Relaxed point defects in SnO2 (Pbcn)

Each is one defect in a periodic cell, named by the atoms that it adds and removes. Nearby atoms may have rearranged, and its site needn't be the most stable one. Unless it was free, the lattice is the bulk crystal's, which may come from another functional.

One O vacancy (O63Sn32, charge +2), loosely relaxed in r2SCAN:
95
Lattice="9.4638 -5.7442 0 9.4638 5.7442 0 0 -5.7442 10.4759" pbc="T T T"
O 17.753 -0.735 0.327
O 8.205 -3.488 0.411
O 3.625 -0.607 0.415
O 8.371 -0.61 0.407
O 13.17 -0.541 0.356
O 8.148 2.219 0.412
O 12.931 2.27 0.407
O 12.753 -3.535 0.555
Sn 9.261 -4.979 1.202
Sn 11.918 -1.751 1.239
Sn 16.496 -1.998 1.307
Sn 2.36 -1.925 1.294
Sn 7.112 -1.899 1.325
Sn 4.71 0.931 1.319
Sn 9.453 0.951 1.306
Sn 14.241 1 1.292
O 6.044 -3.474 2.214
O 10.533 -0.681 2.2
O 5.806 -0.618 2.224
O 15.264 -0.631 2.183
O 1.081 -0.547 2.174
O 5.957 2.24 2.24
O 10.731 2.261 2.205
O 8.395 -5.119 3.016
O 13.053 -5.142 3.036
O 3.448 -2.255 3.022
O 8.278 -2.306 3.004
O 12.818 -2.296 3.003
O 17.647 -2.256 3.008
O 8.379 0.597 3.033
O 13.086 0.591 2.983
Sn 9.474 -6.71 3.924
Sn 7.11 -3.819 3.939
Sn 4.728 -0.97 3.944
Sn 14.192 -0.936 3.917
Sn 7.108 1.918 3.934
Sn 11.838 1.924 3.926
Sn 9.471 -0.951 3.958
Sn 11.975 -3.852 4.108
O 5.812 -5.115 4.81
O 10.555 -5.095 4.786
O 10.777 -2.292 4.811
O 1.291 -2.245 4.826
O 6.04 -2.246 4.809
O 15.47 -2.243 4.802
O 5.806 0.624 4.809
O 10.561 0.617 4.827
O 8.386 -6.335 5.628
O 3.466 -3.47 5.648
O 8.212 -3.485 5.639
O 17.656 -3.463 5.642
O 13.097 -0.601 5.631
O 13.099 -6.326 5.656
O 13.014 -3.432 5.737
O 8.386 -0.611 5.661
Sn 7.098 -7.633 6.53
Sn 7.116 -1.94 6.535
Sn 9.462 0.981 6.549
Sn 11.843 -7.665 6.567
Sn 4.724 -4.79 6.552
Sn 9.473 -4.789 6.554
Sn 14.257 -4.802 6.57
Sn 11.846 -1.886 6.58
O 5.816 -6.347 7.446
O 10.566 -6.35 7.449
O 6.003 -3.484 7.431
O 10.763 -3.482 7.433
O 15.493 -3.461 7.434
O 5.863 -0.62 7.427
O 10.559 -0.595 7.431
O 1.277 -3.474 7.468
O 8.2 -7.991 8.255
O 12.899 -7.99 8.325
O 3.631 -5.12 8.289
O 8.384 -5.134 8.269
O 13.143 -5.128 8.266
O 17.849 -5.132 8.271
O 8.178 -2.294 8.257
O 12.917 -2.245 8.294
Sn 14.25 -6.687 9.13
Sn 16.572 -3.798 9.14
Sn 9.466 -1.004 9.107
Sn 4.737 -6.696 9.178
Sn 9.466 -6.694 9.167
Sn 7.08 -3.853 9.151
Sn 2.343 -3.832 9.197
Sn 11.847 -3.839 9.162
O 6.027 -7.997 10.078
O 10.711 -8.018 10.142
O 1.045 -5.155 10.08
O 10.588 -5.16 10.087
O 5.794 -5.126 10.077
O 15.332 -5.121 10.053
O 5.944 -2.316 10.066
O 10.724 -2.282 10.059

One O vacancy (O63Sn32, charge +1, atomic moments summing to 0.7 μB), loosely relaxed in r2SCAN:
95
Lattice="9.4638 -5.7442 0 9.4638 5.7442 0 0 -5.7442 10.4759" pbc="T T T"
O 8.193 -3.481 0.403
O 3.639 -0.617 0.415
O 8.363 -0.602 0.405
O 13.146 -0.567 0.374
O 17.83 -0.636 0.405
O 8.172 2.248 0.41
O 12.929 2.261 0.404
O 12.8 -3.532 0.517
Sn 9.419 -4.839 1.29
Sn 2.368 -1.932 1.301
Sn 7.111 -1.914 1.314
Sn 16.547 -1.941 1.306
Sn 11.888 -1.808 1.26
Sn 4.727 0.937 1.317
Sn 9.455 0.952 1.305
Sn 14.228 0.984 1.299
O 6.031 -3.479 2.214
O 10.527 -0.668 2.196
O 1.106 -0.6 2.209
O 5.823 -0.62 2.215
O 15.272 -0.622 2.19
O 10.739 2.246 2.205
O 5.986 2.259 2.213
O 8.38 -5.139 3.039
O 13.084 -5.147 3.029
O 3.46 -2.271 3.027
O 8.257 -2.301 3.008
O 12.854 -2.275 3.006
O 17.653 -2.265 3.021
O 8.373 0.601 3.03
O 13.087 0.593 2.996
Sn 9.47 -6.713 3.932
Sn 7.111 -3.827 3.937
Sn 4.732 -0.969 3.933
Sn 9.461 -0.95 3.946
Sn 14.193 -0.942 3.919
Sn 7.1 1.919 3.925
Sn 11.835 1.918 3.929
Sn 11.878 -3.849 3.992
O 5.811 -5.12 4.815
O 10.544 -5.123 4.815
O 1.285 -2.261 4.832
O 10.748 -2.278 4.811
O 15.465 -2.253 4.809
O 6.036 -2.25 4.811
O 5.809 0.62 4.809
O 10.556 0.613 4.826
O 8.375 -6.352 5.643
O 13.099 -6.347 5.649
O 17.65 -3.479 5.643
O 13.099 -0.611 5.637
O 3.465 -3.479 5.652
O 8.199 -3.488 5.653
O 12.948 -3.468 5.665
O 8.375 -0.611 5.657
Sn 7.093 -7.652 6.534
Sn 14.219 -4.793 6.546
Sn 7.11 -1.933 6.543
Sn 11.836 -7.668 6.561
Sn 4.729 -4.796 6.55
Sn 9.464 -4.798 6.555
Sn 11.831 -1.906 6.558
Sn 9.462 0.968 6.551
O 5.818 -6.354 7.444
O 6.003 -3.483 7.439
O 10.749 -3.489 7.437
O 15.477 -3.475 7.434
O 5.841 -0.613 7.424
O 10.551 -0.609 7.436
O 10.559 -6.358 7.452
O 1.278 -3.481 7.459
O 8.192 -7.995 8.255
O 12.906 -7.991 8.311
O 3.637 -5.124 8.279
O 8.379 -5.128 8.276
O 13.127 -5.128 8.26
O 17.843 -5.128 8.271
O 8.177 -2.266 8.273
O 12.915 -2.253 8.274
Sn 14.234 -6.682 9.139
Sn 16.567 -3.805 9.149
Sn 9.465 -0.972 9.146
Sn 4.73 -6.698 9.17
Sn 9.459 -6.697 9.169
Sn 2.354 -3.832 9.186
Sn 7.088 -3.834 9.162
Sn 11.839 -3.834 9.16
O 6.013 -7.997 10.068
O 10.717 -8.015 10.113
O 1.082 -5.151 10.064
O 10.58 -5.155 10.08
O 5.8 -5.12 10.066
O 15.315 -5.124 10.055
O 5.976 -2.28 10.07
O 10.731 -2.277 10.061

One Sn vacancy (O64Sn31, charge -4), loosely relaxed in r2SCAN:
95
Lattice="9.4638 -5.7442 0 9.4638 5.7442 0 0 -5.7442 10.4759" pbc="T T T"
O 8.181 -3.372 0.315
O 17.693 -0.62 0.326
O 12.955 -3.488 0.398
O 3.702 -0.633 0.42
O 8.362 -0.574 0.42
O 13.062 -0.63 0.432
O 8.178 2.246 0.425
O 12.899 2.256 0.427
Sn 7.125 -1.989 1.272
Sn 11.803 -1.991 1.343
Sn 2.34 -1.865 1.301
Sn 16.589 -1.864 1.314
Sn 4.753 0.946 1.297
Sn 14.175 0.946 1.318
Sn 9.465 0.963 1.307
O 5.973 -3.487 2.217
O 5.867 -0.628 2.184
O 10.566 -0.576 2.195
O 15.228 -0.632 2.196
O 10.752 2.245 2.19
O 6.03 2.256 2.188
O 10.749 -3.375 2.299
O 1.232 -0.622 2.288
O 3.503 -2.281 3.022
O 17.668 -2.286 3.024
O 8.392 0.621 3.04
O 8.216 -5.232 3.115
O 13.19 -5.115 3.054
O 8.133 -2.208 3.067
O 12.985 -2.243 3.066
O 13.092 0.632 3.055
Sn 9.47 -6.588 3.806
Sn 7.139 -3.845 3.908
Sn 11.811 -3.838 3.883
Sn 4.771 -0.971 3.908
Sn 9.486 -0.977 3.896
Sn 14.201 -0.93 3.947
Sn 7.11 1.929 3.909
Sn 11.812 1.962 3.917
O 5.795 -5.111 4.842
O 6.013 -2.279 4.847
O 15.483 -2.257 4.825
O 1.259 -2.235 4.815
O 5.849 0.606 4.83
O 10.559 0.617 4.808
O 10.581 -5.124 4.87
O 10.741 -2.243 4.853
O 13.127 -6.383 5.644
O 3.444 -3.489 5.649
O 12.914 -3.506 5.646
O 17.644 -3.524 5.647
O 8.37 -0.624 5.617
O 8.416 -6.401 5.673
O 8.198 -3.494 5.68
O 13.102 -0.626 5.674
Sn 7.116 -7.682 6.537
Sn 11.804 -7.667 6.533
Sn 4.732 -4.782 6.545
Sn 14.196 -4.806 6.546
Sn 9.468 0.916 6.538
Sn 9.458 -4.828 6.553
Sn 7.124 -1.923 6.558
Sn 11.812 -1.938 6.554
O 5.825 -6.37 7.417
O 1.268 -3.495 7.411
O 6.022 -3.49 7.441
O 10.749 -3.524 7.443
O 15.479 -3.507 7.445
O 10.511 -0.658 7.418
O 5.801 -0.639 7.447
O 10.557 -6.368 7.474
O 8.187 -7.987 8.239
O 12.914 -8.024 8.246
O 3.671 -5.112 8.25
O 17.813 -5.126 8.224
O 8.369 -5.129 8.285
O 13.079 -5.14 8.261
O 12.908 -2.256 8.267
O 8.204 -2.235 8.278
Sn 4.728 -6.675 9.145
Sn 9.442 -6.721 9.196
Sn 14.157 -6.715 9.184
Sn 2.325 -3.847 9.184
Sn 7.115 -3.783 9.175
Sn 11.818 -3.815 9.182
Sn 16.582 -3.839 9.208
Sn 9.46 -0.845 9.287
O 5.943 -7.988 10.026
O 10.794 -7.953 10.025
O 1.251 -5.234 9.98
O 5.836 -5.112 10.037
O 15.201 -5.115 10.038
O 10.538 -5.124 10.052
O 5.96 -2.282 10.071
O 10.723 -2.288 10.068

One Sn vacancy (O64Sn31, charge -3, atomic moments summing to 0.8 μB), loosely relaxed in r2SCAN:
95
Lattice="9.4638 -5.7442 0 9.4638 5.7442 0 0 -5.7442 10.4759" pbc="T T T"
O 8.172 -3.413 0.343
O 17.704 -0.624 0.325
O 12.949 -3.487 0.403
O 3.687 -0.626 0.412
O 8.368 -0.589 0.416
O 13.07 -0.628 0.428
O 8.181 2.249 0.426
O 12.905 2.256 0.419
Sn 7.123 -1.978 1.28
Sn 11.809 -1.975 1.335
Sn 2.348 -1.879 1.293
Sn 16.581 -1.878 1.323
Sn 4.752 0.945 1.299
Sn 14.177 0.946 1.317
Sn 9.465 0.957 1.307
O 5.979 -3.487 2.213
O 5.859 -0.628 2.187
O 10.559 -0.592 2.2
O 15.239 -0.627 2.202
O 10.75 2.246 2.188
O 6.023 2.255 2.195
O 10.757 -3.418 2.267
O 1.226 -0.627 2.292
O 13.175 -5.121 3.048
O 3.491 -2.274 3.017
O 17.667 -2.282 3.027
O 8.385 0.622 3.037
O 8.231 -5.229 3.093
O 8.149 -2.22 3.061
O 12.972 -2.246 3.059
O 13.093 0.63 3.05
Sn 9.463 -6.605 3.832
Sn 7.136 -3.843 3.909
Sn 11.819 -3.84 3.892
Sn 4.765 -0.969 3.911
Sn 9.473 -0.962 3.907
Sn 14.198 -0.932 3.946
Sn 7.106 1.929 3.916
Sn 11.813 1.956 3.916
O 5.799 -5.112 4.839
O 6.013 -2.277 4.84
O 15.481 -2.255 4.827
O 1.261 -2.234 4.813
O 10.74 -2.245 4.834
O 5.843 0.607 4.829
O 10.556 0.62 4.811
O 10.57 -5.121 4.856
O 13.123 -6.379 5.643
O 3.445 -3.487 5.646
O 12.915 -3.503 5.645
O 8.369 -0.619 5.628
O 8.408 -6.395 5.673
O 8.196 -3.49 5.674
O 17.645 -3.516 5.65
O 13.101 -0.622 5.67
Sn 7.114 -7.679 6.544
Sn 11.811 -7.667 6.535
Sn 4.732 -4.781 6.545
Sn 14.196 -4.805 6.545
Sn 11.814 -1.936 6.546
Sn 9.468 0.925 6.541
Sn 9.459 -4.82 6.55
Sn 7.116 -1.924 6.556
O 5.825 -6.366 7.421
O 1.269 -3.491 7.418
O 6.02 -3.487 7.446
O 10.747 -3.516 7.44
O 15.479 -3.504 7.445
O 5.805 -0.635 7.448
O 10.521 -0.649 7.42
O 10.559 -6.363 7.465
O 17.825 -5.121 8.238
O 8.187 -7.989 8.255
O 12.914 -8.019 8.252
O 3.665 -5.112 8.253
O 8.373 -5.124 8.282
O 13.086 -5.136 8.262
O 12.908 -2.254 8.264
O 8.201 -2.232 8.28
Sn 4.729 -6.677 9.146
Sn 9.453 -6.708 9.186
Sn 14.164 -6.711 9.181
Sn 2.33 -3.841 9.182
Sn 7.114 -3.79 9.176
Sn 11.822 -3.815 9.174
Sn 16.575 -3.838 9.201
Sn 9.465 -0.863 9.258
O 5.953 -7.989 10.033
O 10.78 -7.964 10.032
O 1.236 -5.23 10.001
O 5.834 -5.113 10.042
O 15.218 -5.121 10.044
O 10.545 -5.123 10.054
O 5.974 -2.272 10.075
O 10.724 -2.282 10.064

One interstitial O atom (O65Sn32, charge -2), loosely relaxed in r2SCAN:
97
Lattice="9.4638 -5.7442 0 9.4638 5.7442 0 0 -5.7442 10.4759" pbc="T T T"
O 8.153 -3.516 0.381
O 12.901 -3.5 0.388
O 3.614 -0.63 0.416
O 8.345 -0.629 0.386
O 13.11 -0.646 0.383
O 17.848 -0.633 0.417
O 8.191 2.236 0.441
O 12.902 2.226 0.395
Sn 9.453 -4.788 1.294
Sn 2.354 -1.97 1.303
Sn 7.04 -1.94 1.26
Sn 11.809 -1.919 1.299
Sn 9.439 0.888 1.349
Sn 14.196 0.919 1.3
Sn 4.7 0.956 1.326
Sn 16.582 -1.932 1.354
O 5.995 -3.512 2.199
O 10.736 -3.508 2.213
O 10.498 -0.681 2.235
O 1.085 -0.637 2.183
O 5.773 -0.632 2.186
O 15.264 -0.649 2.193
O 6.03 2.216 2.216
O 10.726 2.222 2.216
O 12.998 -2.345 2.944
O 8.139 -2.244 2.9
O 13.07 -5.158 3.033
O 8.369 -5.147 3.016
O 3.438 -2.292 3.035
O 13.002 0.542 2.962
O 17.668 -2.274 3.056
O 8.357 0.567 3.074
Sn 9.484 -6.683 3.924
Sn 11.836 -3.822 3.944
Sn 4.71 -0.968 3.917
Sn 14.139 -0.971 3.915
Sn 7.102 1.898 3.945
Sn 7.159 -3.807 3.991
Sn 9.399 -1.102 4.012
Sn 11.828 1.872 3.956
O 5.679 -5.09 4.622
O 11.053 -2.062 4.712
O 10.556 -5.125 4.838
O 1.27 -2.272 4.808
O 15.47 -2.251 4.81
O 6.011 -2.236 4.806
O 5.781 0.619 4.799
O 10.511 0.599 4.828
O 8.778 -2.999 5.153
O 8.368 -6.361 5.609
O 13.102 -6.377 5.65
O 3.459 -3.48 5.676
O 12.951 -3.495 5.658
O 17.644 -3.466 5.658
O 13.192 -0.586 5.708
O 8.278 -0.539 5.682
O 7.143 -4.126 6.28
Sn 7.092 -7.646 6.53
Sn 11.769 -7.633 6.539
Sn 14.2 -4.813 6.546
Sn 4.93 -4.686 6.534
Sn 9.265 -4.636 6.477
Sn 7.094 -2.015 6.548
Sn 9.443 0.947 6.539
Sn 11.886 -1.889 6.555
O 10.475 -6.306 7.387
O 1.238 -3.482 7.432
O 10.728 -3.473 7.401
O 15.465 -3.474 7.418
O 5.856 -0.589 7.432
O 10.535 -0.628 7.431
O 5.856 -6.329 7.471
O 5.624 -3.19 7.825
O 3.638 -5.123 8.232
O 8.167 -7.987 8.26
O 12.742 -7.888 8.32
O 13.115 -5.139 8.261
O 17.846 -5.121 8.284
O 8.185 -2.275 8.273
O 12.917 -2.266 8.284
O 8.408 -5.073 8.351
Sn 14.221 -6.763 9.133
Sn 9.467 -6.677 9.139
Sn 11.803 -3.859 9.133
Sn 2.355 -3.827 9.136
Sn 16.539 -3.826 9.139
Sn 4.699 -6.662 9.153
Sn 7.054 -3.811 9.196
Sn 9.46 -0.957 9.161
O 5.966 -8.005 10.022
O 15.273 -5.141 10.033
O 10.732 -2.278 10.043
O 10.676 -8.038 10.082
O 10.576 -5.163 10.099
O 1.09 -5.14 10.052
O 5.799 -5.142 10.097
O 6.026 -2.232 10.154

One interstitial O atom (O65Sn32, charge -1, atomic moments summing to 0.9 μB), loosely relaxed in r2SCAN:
97
Lattice="9.4638 -5.7442 0 9.4638 5.7442 0 0 -5.7442 10.4759" pbc="T T T"
O 8.151 -3.499 0.387
O 12.89 -3.493 0.4
O 3.617 -0.619 0.41
O 8.342 -0.617 0.398
O 13.081 -0.616 0.421
O 17.824 -0.623 0.406
O 8.174 2.247 0.427
O 12.904 2.246 0.41
Sn 9.439 -4.791 1.291
Sn 2.357 -1.945 1.304
Sn 7.044 -1.927 1.272
Sn 11.805 -1.924 1.317
Sn 16.556 -1.925 1.328
Sn 9.434 0.92 1.332
Sn 14.188 0.946 1.324
Sn 4.701 0.958 1.316
O 5.998 -3.499 2.22
O 10.717 -3.503 2.218
O 1.08 -0.627 2.172
O 5.78 -0.621 2.189
O 10.512 -0.645 2.217
O 15.258 -0.633 2.201
O 6.011 2.233 2.208
O 10.722 2.24 2.205
O 8.136 -2.221 2.936
O 8.343 -5.181 2.987
O 13.092 -5.147 3.035
O 3.431 -2.274 3.041
O 12.975 -2.322 2.973
O 17.649 -2.274 3.038
O 13.04 0.577 3.009
O 8.355 0.591 3.062
Sn 9.477 -6.699 3.905
Sn 11.826 -3.837 3.935
Sn 4.721 -0.965 3.921
Sn 14.158 -0.962 3.92
Sn 7.086 1.912 3.934
Sn 11.802 1.892 3.937
Sn 7.158 -3.817 3.967
Sn 9.42 -1.032 3.957
O 5.745 -5.104 4.743
O 10.983 -2.09 4.717
O 10.669 -5.247 4.841
O 1.243 -2.293 4.819
O 6.032 -2.233 4.816
O 15.463 -2.25 4.819
O 5.803 0.612 4.829
O 10.505 0.603 4.825
O 8.964 -3.308 4.983
O 8.373 -6.362 5.614
O 13.137 -6.397 5.672
O 3.427 -3.483 5.655
O 12.922 -3.491 5.658
O 17.623 -3.496 5.662
O 8.342 -0.656 5.686
O 13.142 -0.605 5.683
O 7.447 -3.888 6.213
Sn 7.09 -7.647 6.536
Sn 11.781 -7.644 6.534
Sn 4.764 -4.749 6.537
Sn 9.4 -4.738 6.492
Sn 9.443 0.94 6.54
Sn 14.176 -4.791 6.552
Sn 7.01 -1.912 6.605
Sn 11.847 -1.901 6.555
O 5.845 -6.308 7.449
O 10.507 -6.335 7.42
O 1.241 -3.483 7.435
O 10.722 -3.47 7.42
O 15.449 -3.465 7.43
O 10.533 -0.622 7.441
O 15.272 -6.307 7.488
O 5.717 -3.339 7.675
O 3.601 -5.138 8.249
O 8.163 -7.99 8.264
O 12.811 -7.936 8.297
O 8.395 -5.104 8.317
O 13.085 -5.123 8.274
O 17.82 -5.129 8.265
O 12.912 -2.259 8.275
O 8.145 -2.243 8.296
Sn 2.341 -3.816 9.149
Sn 16.533 -3.826 9.146
Sn 4.704 -6.669 9.154
Sn 9.453 -6.681 9.158
Sn 14.166 -6.711 9.185
Sn 7.068 -3.825 9.181
Sn 11.799 -3.831 9.159
Sn 9.447 -0.952 9.164
O 5.968 -8.001 10.033
O 1.068 -5.126 10.05
O 10.693 -8.015 10.08
O 5.797 -5.136 10.08
O 10.553 -5.14 10.087
O 15.257 -5.124 10.06
O 10.726 -2.261 10.051
O 5.99 -2.246 10.108

One interstitial Sn atom (O64Sn33, charge +4), loosely relaxed in r2SCAN:
97
Lattice="9.4638 -5.7442 0 9.4638 5.7442 0 0 -5.7442 10.4759" pbc="T T T"
O 12.949 -3.434 0.34
O 8.225 -3.463 0.428
O 3.633 -0.596 0.443
O 17.838 -0.594 0.398
O 13.075 -0.549 0.443
O 8.171 2.277 0.399
O 12.947 2.297 0.401
O 8.354 -0.583 0.454
Sn 9.467 -4.794 1.302
Sn 2.363 -1.907 1.321
Sn 7.118 -1.92 1.334
Sn 11.82 -1.918 1.27
Sn 16.568 -1.91 1.28
Sn 4.731 1.01 1.267
Sn 9.468 1.008 1.297
Sn 14.205 1.013 1.338
O 10.586 -0.578 2.147
O 10.711 -3.461 2.173
O 1.094 -0.592 2.207
O 5.86 -0.552 2.163
O 15.302 -0.594 2.161
O 5.989 2.294 2.201
O 10.764 2.279 2.2
O 5.989 -3.434 2.268
O 8.385 -5.104 3.043
O 13.081 -5.106 2.989
O 12.887 -2.289 2.993
O 17.633 -2.252 3.008
O 8.41 0.64 3.014
O 13.149 0.603 3.046
O 3.472 -2.254 3.071
O 8.136 -2.228 3.1
Sn 14.224 -1.039 3.838
Sn 4.741 -0.864 3.791
Sn 9.538 -0.937 3.831
Sn 9.423 -6.689 3.882
Sn 7.088 -3.852 3.938
Sn 11.764 -3.839 3.888
Sn 7.109 1.909 3.901
Sn 11.854 1.884 3.884
O 1.224 -2.324 4.749
O 5.831 -5.196 4.821
O 10.675 -2.304 4.814
O 15.468 -2.31 4.844
O 5.773 0.604 4.834
O 10.634 0.591 4.822
O 10.592 -5.221 4.875
O 5.997 -2.192 4.938
O 8.403 -0.479 5.494
O 12.842 -3.563 5.625
O 8.201 -3.49 5.644
O 17.692 -3.498 5.615
O 13.081 -0.78 5.564
O 13.097 -6.545 5.703
O 8.425 -6.404 5.675
O 3.483 -3.625 5.73
Sn 7.155 -7.733 6.543
Sn 11.411 -7.588 6.508
Sn 4.728 -5.184 6.543
Sn 14.198 -4.685 6.538
Sn 4.743 -2.306 6.541
Sn 11.776 -1.994 6.535
Sn 9.502 0.954 6.514
Sn 9.436 -4.8 6.565
Sn 7.551 -1.823 6.569
O 5.973 -3.646 7.358
O 1.272 -3.495 7.445
O 5.848 -0.803 7.38
O 10.489 -0.675 7.393
O 5.843 -6.529 7.513
O 15.555 -3.564 7.45
O 10.708 -3.506 7.462
O 10.526 -6.246 7.568
O 12.948 -7.939 8.144
O 13.163 -5.145 8.244
O 12.928 -2.313 8.235
O 8.342 0.522 8.202
O 8.253 -8.05 8.264
O 3.623 -5.208 8.261
O 8.304 -5.158 8.258
O 8.24 -2.324 8.335
Sn 2.384 -3.853 9.149
Sn 4.71 -6.788 9.243
Sn 9.401 -6.687 9.241
Sn 7.079 -3.868 9.192
Sn 11.828 -3.837 9.177
Sn 16.632 -3.84 9.189
Sn 9.512 -0.944 9.201
Sn 14.193 -6.608 9.294
O 10.802 -7.972 9.98
O 1.087 -5.107 10.04
O 5.784 -5.145 10.034
O 5.996 -2.26 10.008
O 6.046 -8.036 10.089
O 10.528 -5.109 10.059
O 15.319 -5.106 10.092
O 10.764 -2.254 10.069

O in place of one Sn atom (O65Sn31, charge +2, atomic moments summing to 1.6 μB), loosely relaxed in r2SCAN:
96
Lattice="9.4638 -5.7442 0 9.4638 5.7442 0 0 -5.7442 10.4759" pbc="T T T"
O 12.859 -3.449 0.438
O 3.579 -0.589 0.359
O 8.386 -0.626 0.405
O 13.162 -0.563 0.367
O 8.162 2.21 0.414
O 12.979 2.267 0.391
O 17.962 -0.706 0.518
O 8.549 -3.418 0.632
Sn 11.833 -1.797 1.208
Sn 2.363 -1.958 1.291
Sn 16.565 -1.954 1.326
Sn 9.463 0.949 1.306
Sn 4.676 0.982 1.303
Sn 14.245 0.97 1.316
O 9.414 -4.165 1.405
Sn 7.093 -1.801 1.4
O 10.354 -3.403 2.065
O 0.978 -0.701 2.094
O 6.075 -3.462 2.174
O 5.73 -0.587 2.216
O 10.536 -0.627 2.205
O 15.271 -0.643 2.209
O 10.767 2.208 2.197
O 5.964 2.253 2.222
O 12.977 -5.153 2.984
O 3.463 -2.278 3.014
O 12.793 -2.293 2.966
O 17.638 -2.308 3.042
O 8.342 0.577 3.017
O 13.11 0.59 3.006
O 8.146 -5.265 3.074
O 8.158 -2.233 3.096
Sn 9.472 -6.74 3.866
Sn 14.163 -0.986 3.913
Sn 4.668 -0.944 3.945
Sn 7.087 1.898 3.935
Sn 11.838 1.896 3.926
Sn 7.031 -3.775 3.974
Sn 11.832 -3.83 3.974
Sn 9.463 -0.931 3.96
O 10.476 -5.103 4.713
O 5.798 -5.141 4.808
O 1.293 -2.259 4.793
O 10.726 -2.28 4.812
O 15.452 -2.272 4.815
O 5.974 -2.225 4.85
O 5.77 0.62 4.797
O 10.551 0.612 4.838
O 8.39 -6.381 5.613
O 3.468 -3.488 5.639
O 12.93 -3.474 5.645
O 13.09 -0.631 5.633
O 13.068 -6.322 5.654
O 8.175 -3.48 5.655
O 17.638 -3.523 5.677
O 8.366 -0.599 5.684
Sn 7.107 -7.664 6.519
Sn 11.826 -7.67 6.521
Sn 4.74 -4.812 6.535
Sn 9.454 -4.805 6.512
Sn 14.201 -4.783 6.54
Sn 7.108 -1.926 6.57
Sn 11.826 -1.924 6.565
Sn 9.483 0.94 6.58
O 5.845 -6.374 7.447
O 10.558 -6.353 7.409
O 1.3 -3.484 7.434
O 6.004 -3.489 7.444
O 10.763 -3.527 7.419
O 15.474 -3.477 7.439
O 5.878 -0.569 7.443
O 10.531 -0.652 7.456
O 12.955 -7.967 8.243
O 8.199 -8.025 8.282
O 3.68 -5.136 8.256
O 8.379 -5.136 8.252
O 13.169 -5.122 8.284
O 8.176 -2.255 8.301
O 12.94 -2.271 8.274
O 17.966 -5.077 8.417
Sn 9.467 -6.682 9.134
Sn 14.263 -6.687 9.145
Sn 2.445 -3.784 9.113
Sn 16.555 -3.83 9.118
Sn 4.761 -6.721 9.164
Sn 11.851 -3.857 9.157
Sn 7.092 -3.849 9.162
Sn 9.483 -1.008 9.222
O 10.751 -8.005 10.007
O 1.329 -5.255 10.026
O 6.124 -8.031 10.12
O 5.807 -5.154 10.086
O 10.586 -5.174 10.075
O 15.418 -5.154 10.11
O 6.003 -2.28 10.074
O 10.755 -2.33 10.055

O in place of one Sn atom (O65Sn31, charge -2), loosely relaxed in r2SCAN:
96
Lattice="9.4638 -5.7442 0 9.4638 5.7442 0 0 -5.7442 10.4759" pbc="T T T"
O 8.182 -3.273 0.216
O 13.097 -0.651 0.438
O 3.685 -0.643 0.42
O 17.707 -0.613 0.392
O 8.341 -0.548 0.404
O 8.168 2.23 0.425
O 12.899 2.222 0.422
O 12.853 -3.529 0.472
Sn 7.102 -1.952 1.239
Sn 11.786 -1.956 1.288
Sn 2.365 -1.919 1.298
Sn 16.57 -1.907 1.281
Sn 4.739 0.93 1.295
Sn 14.194 0.934 1.303
Sn 9.472 0.953 1.296
O 9.354 -4.303 2.01
O 6.038 -3.528 2.19
O 10.534 -0.65 2.189
O 5.84 -0.631 2.193
O 15.279 -0.622 2.222
O 10.752 2.215 2.221
O 5.999 2.261 2.195
O 1.285 -0.685 2.337
O 10.512 -3.431 2.479
O 3.53 -2.328 3.03
O 12.843 -2.297 3.026
O 17.627 -2.211 3.043
O 8.409 0.638 3.038
O 13.09 0.58 3.026
O 13.154 -5.118 3.054
O 8.641 -4.905 3.087
O 8.091 -2.162 3.067
Sn 9.575 -6.734 3.86
Sn 7.079 -3.748 3.94
Sn 4.744 -0.966 3.919
Sn 9.472 -0.968 3.925
Sn 14.168 -0.976 3.907
Sn 7.102 1.919 3.901
Sn 11.843 1.909 3.933
Sn 11.85 -3.888 3.996
O 5.835 -5.128 4.783
O 15.444 -2.276 4.799
O 5.828 0.608 4.82
O 10.569 0.587 4.826
O 10.612 -5.19 4.894
O 1.288 -2.314 4.865
O 5.99 -2.254 4.88
O 10.741 -2.269 4.855
O 8.371 -6.346 5.541
O 17.652 -3.501 5.619
O 8.359 -0.613 5.629
O 13.111 -0.632 5.638
O 13.107 -6.375 5.651
O 3.473 -3.503 5.655
O 8.2 -3.486 5.656
O 12.937 -3.482 5.676
Sn 7.105 -7.665 6.489
Sn 4.757 -4.799 6.525
Sn 9.455 -4.834 6.546
Sn 11.834 -7.685 6.573
Sn 14.202 -4.81 6.556
Sn 7.136 -1.911 6.591
Sn 11.795 -1.909 6.569
Sn 9.459 0.929 6.551
O 5.826 -6.369 7.397
O 1.273 -3.503 7.425
O 6.034 -3.498 7.428
O 10.744 -3.531 7.427
O 15.472 -3.492 7.414
O 5.801 -0.637 7.449
O 10.5 -0.645 7.441
O 10.52 -6.402 7.453
O 8.175 -7.974 8.178
O 3.668 -5.124 8.23
O 17.802 -5.127 8.231
O 12.911 -8.04 8.287
O 13.075 -5.153 8.262
O 8.36 -5.141 8.26
O 12.892 -2.261 8.266
O 8.2 -2.237 8.305
Sn 4.709 -6.679 9.134
Sn 9.415 -6.741 9.188
Sn 14.171 -6.714 9.175
Sn 2.317 -3.887 9.178
Sn 7.11 -3.808 9.167
Sn 11.803 -3.828 9.17
Sn 16.555 -3.817 9.159
Sn 9.445 -0.845 9.315
O 5.91 -7.993 10.019
O 10.758 -7.991 10.043
O 1.226 -5.231 10.027
O 5.81 -5.115 10.034
O 15.224 -5.124 10.033
O 10.549 -5.161 10.052
O 5.937 -2.31 10.068
O 10.712 -2.308 10.082
